Relaxed point defects in CrO2 (P42/mnm)

Each is one defect in a periodic cell, named by the atoms that it adds and removes. Nearby atoms may have rearranged, and its site needn't be the most stable one. Unless it was free, the lattice is the bulk crystal's, which may come from another functional.

One O vacancy (Cr32O63, net moment 66 μB), relaxed in r2SCAN+U:
95
Lattice="0 8.8191 -5.8502 8.8191 0 -5.8502 0 -8.8191 -5.8502" pbc="T T T"
O 7.999 0.883 -16.157
O 7.491 -1.329 -14.64
O 7.482 3.061 -14.63
Cr 8.807 4.396 -14.621
O 7.957 -3.542 -13.164
Cr 6.632 -2.187 -13.154
O 5.277 -0.862 -13.164
O 7.951 0.869 -13.166
Cr 6.612 2.19 -13.165
O 7.931 5.271 -13.167
O 3.482 0.882 -13.149
O 7.462 -5.724 -11.7
Cr 4.419 -4.4 -11.7
Cr 8.813 -4.416 -11.7
O 5.757 -3.062 -11.7
O 3.095 -1.357 -11.7
O 7.494 -1.325 -11.7
Cr 4.403 -0.006 -11.7
Cr 8.817 -0.002 -11.7
O 5.731 1.333 -11.7
O 7.475 3.067 -11.7
Cr 8.806 4.403 -11.7
O 0.883 -0.82 -10.307
O 3.482 0.882 -10.251
Cr 6.597 -6.601 -10.245
O 5.281 -5.269 -10.236
O 3.55 -3.538 -10.236
O 7.957 -3.542 -10.237
Cr 2.218 -2.222 -10.245
Cr 6.632 -2.187 -10.247
O 5.277 -0.862 -10.237
O 7.951 0.869 -10.235
Cr 6.612 2.19 -10.235
O 5.275 3.537 -10.232
O 3.537 5.275 -10.232
O 7.931 5.271 -10.234
Cr 6.578 6.578 -10.202
Cr 2.299 2.299 -10.114
O 5.741 -7.494 -8.784
O 3.095 -5.725 -8.818
Cr 4.441 -4.378 -8.772
O 1.325 -3.078 -8.784
O 5.747 -3.072 -8.797
O 3.061 -1.337 -8.78
O 7.491 -1.329 -8.76
Cr 0.022 0.022 -8.787
Cr 4.396 -0.012 -8.771
O 5.741 1.325 -8.766
O 1.357 1.357 -8.755
O 7.482 3.061 -8.771
Cr 4.441 4.441 -8.779
Cr 8.807 4.396 -8.779
O 1.325 5.741 -8.766
O 5.747 5.747 -8.753
O 3.095 3.095 -8.732
Cr 2.299 -6.52 -7.437
O 0.882 -5.338 -7.299
O 5.275 -5.282 -7.319
O 3.537 -3.544 -7.319
Cr 2.19 -2.207 -7.315
Cr 6.578 -2.241 -7.348
O 0.869 -0.868 -7.315
O 5.271 -0.888 -7.316
O 3.535 0.863 -7.305
Cr 2.198 2.198 -7.277
Cr 6.597 2.218 -7.305
O 0.863 3.535 -7.305
O 5.281 3.55 -7.314
O 3.55 5.281 -7.314
Cr 2.218 6.597 -7.305
O 7.999 0.883 -7.243
O 3.039 -5.78 -5.85
Cr 4.404 -4.415 -5.85
O 1.333 -3.088 -5.85
O 5.723 -3.097 -5.85
O 7.432 -1.387 -5.85
O 3.067 -1.344 -5.85
Cr 8.643 -0.176 -5.85
Cr 4.403 -0.013 -5.85
O 1.33 1.33 -5.85
O 5.738 1.33 -5.85
O 3.077 3.077 -5.85
O 1.33 5.738 -5.85
O 0.882 -5.338 -4.401
Cr 2.19 -2.207 -4.385
O 0.869 -0.868 -4.385
O 5.271 -0.888 -4.384
O 3.535 0.863 -4.395
Cr 2.198 2.198 -4.423
O 0.863 3.535 -4.395
O 3.061 -1.337 -2.921
Cr 0.022 0.022 -2.913
Cr 4.396 -0.012 -2.929
O 1.357 1.357 -2.945
O 0.883 -0.82 -1.393
